Relaxed structures: P-3m1 PtSe2(0001) on Pmn21 Ag3AsS4(010)

4 cells of PtSe2(0001) on 1 of Ag3AsS4(010), with [1-100] along [001]; the film is strained by +3.5% and +1.5% in the plane and −3.5% along its normal. The learned potential PET-MAD placed the film on the substrate, for up to three pairs of terminations. DFT then relaxed up to 6 Å on each side of the interface, with the rest of the substrate held and the rest of the film rigid, and the same atoms of each slab alone.

The interface (24 Ag, 8 As, 12 Pt, 32 S and 24 Se atoms), relaxed in r2SCAN+rVV10:
100
Lattice="6.5578 0 0 0 7.7247 0 0 0 56" pbc="T T F"
S 6.11 2.111 7.439
S 6.107 5.625 7.45
Ag 3.902 1.764 8.402
Ag 3.897 5.954 8.409
S 2.41 3.859 8.506
As 0.218 3.866 8.567
Ag 6.388 0.009 8.858
S 2.48 0.001 9.377
S 5.896 3.863 10.605
Ag 3.288 3.86 10.913
As 3.469 0 11.341
S 5.658 7.723 11.308
Ag 0.336 2.116 12.105
Ag 0.336 5.609 12.105
S 2.789 1.781 12.411
S 2.789 5.944 12.411
S 6.068 2.081 14.538
S 6.068 5.644 14.538
Ag 3.615 1.747 14.844
Ag 3.615 5.978 14.844
As 0.188 3.862 15.64
S 2.372 3.862 15.646
Ag 6.533 0 15.9
S 2.553 0 16.283
S 5.832 3.862 17.632
Ag 3.254 3.862 18.015
As 3.467 0 18.275
S 5.651 0 18.269
Ag 0.336 2.116 19.071
Ag 0.336 5.609 19.071
S 2.789 1.781 19.377
S 2.789 5.944 19.377
S 6.068 2.081 21.504
S 6.068 5.644 21.504
Ag 3.615 1.747 21.81
Ag 3.615 5.978 21.81
As 0.188 3.862 22.607
S 2.372 3.862 22.612
Ag 6.533 0 22.867
S 2.553 0 23.249
S 5.832 3.862 24.599
Ag 3.254 3.862 24.981
As 3.467 0 25.241
S 5.651 0 25.236
Ag 0.336 2.116 26.038
Ag 0.336 5.609 26.038
S 2.789 1.781 26.343
S 2.789 5.944 26.343
S 6.068 2.081 28.471
S 6.068 5.644 28.471
Ag 3.622 1.69 28.788
Ag 3.622 6.031 28.785
S 2.373 3.861 29.491
As 0.19 3.862 29.577
Ag 6.446 0.001 29.847
S 2.506 7.72 30.221
S 5.818 3.857 31.577
Ag 3.19 3.837 31.867
As 3.438 7.709 32.21
S 5.641 7.714 32.237
Ag 0.394 2.078 32.941
Ag 0.388 5.629 32.961
S 2.842 1.8 33.291
S 2.844 5.888 33.28
Se 0.265 1.927 35.785
Se 3.603 3.838 35.816
Se 0.265 5.749 35.786
Se 3.623 7.7 35.834
Pt 1.379 3.837 37.046
Pt 1.384 7.7 37.02
Pt 4.653 1.909 37.093
Pt 4.652 5.766 37.093
Se 2.448 1.898 38.289
Se 5.767 3.838 38.34
Se 2.447 5.777 38.289
Se 5.759 7.7 38.309
Se 0.271 1.908 40.871
Se 3.55 3.839 40.871
Se 0.271 5.77 40.871
Se 3.55 7.701 40.871
Pt 4.633 1.91 42.124
Pt 1.354 3.841 42.124
Pt 4.633 5.772 42.124
Pt 1.354 7.703 42.124
Se 2.44 1.909 43.376
Se 5.719 3.841 43.376
Se 2.44 5.772 43.376
Se 5.719 7.703 43.376
Se 0.222 1.902 46.022
Se 3.5 3.833 46.022
Se 0.222 5.765 46.022
Se 3.5 7.696 46.022
Pt 4.583 1.903 47.261
Pt 1.304 3.834 47.261
Pt 4.583 5.766 47.261
Pt 1.304 7.697 47.261
Se 2.386 1.903 48.515
Se 5.665 3.834 48.515
Se 2.386 5.765 48.515
Se 5.665 7.697 48.515

The strained slab of P-3m1 PtSe2(0001) alone (12 Pt and 24 Se atoms), relaxed in r2SCAN+rVV10:
36
Lattice="6.5578 0 0 0 7.7247 0 0 0 25.92" pbc="T T F"
Se 0.298 1.901 6.569
Se 3.575 3.832 6.569
Se 0.297 5.764 6.569
Se 3.576 7.695 6.567
Pt 4.659 1.902 7.822
Pt 1.379 3.833 7.823
Pt 4.659 5.764 7.822
Pt 1.38 7.695 7.822
Se 2.461 1.902 9.062
Se 5.739 3.833 9.061
Se 2.461 5.764 9.061
Se 5.74 7.694 9.061
Se 0.237 1.909 11.708
Se 3.516 3.84 11.708
Se 0.237 5.771 11.708
Se 3.516 7.702 11.708
Pt 4.599 1.911 12.961
Pt 1.32 3.842 12.961
Pt 4.599 5.773 12.961
Pt 1.32 7.704 12.961
Se 2.406 1.91 14.213
Se 5.685 3.841 14.213
Se 2.406 5.773 14.213
Se 5.685 7.704 14.213
Se 0.187 1.903 16.859
Se 3.466 3.834 16.859
Se 0.187 5.766 16.859
Se 3.466 7.697 16.859
Pt 4.549 1.904 18.098
Pt 1.27 3.835 18.098
Pt 4.549 5.766 18.098
Pt 1.27 7.698 18.098
Se 2.352 1.904 19.353
Se 5.631 3.835 19.353
Se 2.352 5.766 19.353
Se 5.631 7.697 19.353
